Relaxed structures: P-3m1 ZrS2(0001) on C2/m AlNbO4(001)

4 cells of ZrS2(0001) on 2 of AlNbO4(001), with [11-20] along [010]; the film is strained by +2.1% and −5.0% in the plane and +1.4% along its normal. The learned potential PET-MAD placed the film on the substrate, for up to three pairs of terminations. DFT then relaxed up to 6 Å on each side of the interface, with the rest of the substrate held and the rest of the film rigid, and the same atoms of each slab alone.

The interface (12 Al, 12 Nb, 48 O, 32 S and 16 Zr atoms), relaxed in r2SCAN+rVV10:
120
Lattice="3.7549 0 0 0 12.1071 0 0 0 53.76" pbc="T T F"
O 1.876 2.042 6.732
O 3.754 8.096 6.732
O 0 4.274 6.865
O 1.877 10.327 6.865
O 1.878 5.829 6.988
O 0 11.882 6.988
Al 1.878 3.841 7.112
Al 0.001 9.894 7.112
Nb 1.877 0.303 7.379
Nb 3.754 6.357 7.379
O 1.876 3.739 8.902
O 3.754 9.792 8.902
O 1.876 0.436 9.168
O 3.754 6.489 9.168
Nb 1.875 3.883 10.685
Nb 3.752 9.937 10.685
O 3.753 4.408 10.883
O 1.876 10.462 10.883
Al 1.877 0.291 11.018
Al 0 6.345 11.018
O 1.878 6.001 11.241
O 0.001 12.054 11.241
O 1.876 2.115 11.273
O 3.754 8.168 11.273
O 1.877 0.173 12.999
O 1.877 4.049 12.968
O 0 6.227 12.999
O 0 10.102 12.968
Al 1.877 5.876 13.209
Al 0 11.929 13.209
O 0 1.758 13.377
O 1.877 7.811 13.377
Nb 1.877 2.283 13.584
Nb 0 8.337 13.584
O 1.877 5.721 15.036
O 0 11.775 15.036
O 1.877 2.424 15.371
O 0 8.478 15.371
Nb 1.877 5.863 16.823
Nb 0 11.916 16.823
O 1.877 0.335 17.03
O 0 6.388 17.03
Al 1.877 2.27 17.198
Al 0 8.323 17.198
O 0 1.919 17.408
O 1.877 4.097 17.439
O 1.877 7.973 17.408
O 0 10.15 17.439
O 1.877 6.038 19.125
O 0 12.083 19.125
O 1.877 2.146 19.16
O 0.001 8.201 19.175
Al 3.754 1.799 19.382
Al 1.878 7.856 19.409
O 3.754 3.734 19.514
O 1.879 9.788 19.531
Nb 1.877 4.261 19.707
Nb 0.001 10.314 19.734
O 3.751 1.651 21.218
O 1.881 7.721 21.263
O 1.874 4.403 21.486
O 0.004 10.446 21.516
Nb 3.749 1.789 23.003
Nb 1.883 7.839 23.056
Al 1.872 4.29 23.274
Al 0.007 10.349 23.325
O 1.871 2.325 23.366
O 0.006 8.365 23.442
O 3.748 3.865 23.508
O 1.885 9.928 23.546
O 0.001 0.058 23.658
O 1.876 6.079 23.661
S 2.007 1.553 26.475
S 0.129 4.576 26.488
S 2.002 7.617 26.458
S 0.125 10.62 26.472
Zr 0.128 0.583 27.929
Zr 0.127 6.636 27.923
Zr 2.004 9.662 27.948
Zr 2.006 3.614 27.952
S 0.129 2.628 29.409
S 2.005 5.68 29.397
S 0.126 8.686 29.405
S 2.005 11.718 29.399
S 2.006 1.686 32.359
S 0.128 4.713 32.359
S 2.006 7.739 32.359
S 0.128 10.766 32.359
Zr 0.131 0.714 33.826
Zr 2.008 3.741 33.826
Zr 0.131 6.767 33.826
Zr 2.008 9.794 33.826
S 0.127 2.765 35.292
S 2.005 5.792 35.292
S 0.127 8.819 35.292
S 2.005 11.845 35.292
S 2.006 1.686 38.3
S 0.128 4.713 38.3
S 2.006 7.739 38.3
S 0.128 10.766 38.3
Zr 0.131 0.714 39.766
Zr 2.008 3.741 39.766
Zr 0.131 6.767 39.766
Zr 2.008 9.794 39.766
S 0.127 2.765 41.233
S 2.005 5.792 41.233
S 0.127 8.819 41.233
S 2.005 11.845 41.233
S 2.003 1.815 44.155
S 0.126 4.842 44.155
S 2.003 7.868 44.155
S 0.126 10.895 44.155
Zr 0.125 0.837 45.614
Zr 2.003 3.864 45.614
Zr 0.125 6.891 45.614
Zr 2.003 9.917 45.614
S 0.124 2.896 47.078
S 2.001 5.923 47.078
S 0.124 8.95 47.078
S 2.001 11.977 47.078

The strained slab of P-3m1 ZrS2(0001) alone (32 S and 16 Zr atoms), relaxed in r2SCAN+rVV10:
48
Lattice="3.7549 0 0 0 12.1071 0 0 0 33.6" pbc="T T F"
S 1.999 1.521 6.513
S 0.122 4.547 6.513
S 1.999 7.574 6.513
S 0.122 10.601 6.513
Zr 0.122 0.547 7.979
Zr 1.999 3.574 7.979
Zr 0.122 6.6 7.979
Zr 1.999 9.627 7.979
S 0.121 2.605 9.44
S 1.999 5.632 9.44
S 0.121 8.659 9.44
S 1.999 11.686 9.44
S 2.002 1.664 12.368
S 0.125 4.691 12.368
S 2.002 7.717 12.368
S 0.125 10.744 12.368
Zr 0.127 0.692 13.835
Zr 2.005 3.719 13.835
Zr 0.127 6.745 13.835
Zr 2.005 9.772 13.835
S 0.124 2.743 15.301
S 2.002 5.77 15.301
S 0.124 8.796 15.301
S 2.002 11.823 15.301
S 2.002 1.664 18.308
S 0.125 4.691 18.308
S 2.002 7.717 18.308
S 0.125 10.744 18.308
Zr 0.127 0.692 19.775
Zr 2.005 3.719 19.775
Zr 0.127 6.745 19.775
Zr 2.005 9.772 19.775
S 0.124 2.743 21.241
S 2.002 5.77 21.241
S 0.124 8.796 21.241
S 2.002 11.823 21.241
S 2 1.793 24.164
S 0.123 4.819 24.164
S 2 7.846 24.164
S 0.123 10.873 24.164
Zr 0.122 0.815 25.623
Zr 2 3.842 25.623
Zr 0.122 6.868 25.623
Zr 2 9.895 25.623
S 0.12 2.874 27.087
S 1.998 5.901 27.087
S 0.12 8.928 27.087
S 1.998 11.955 27.087
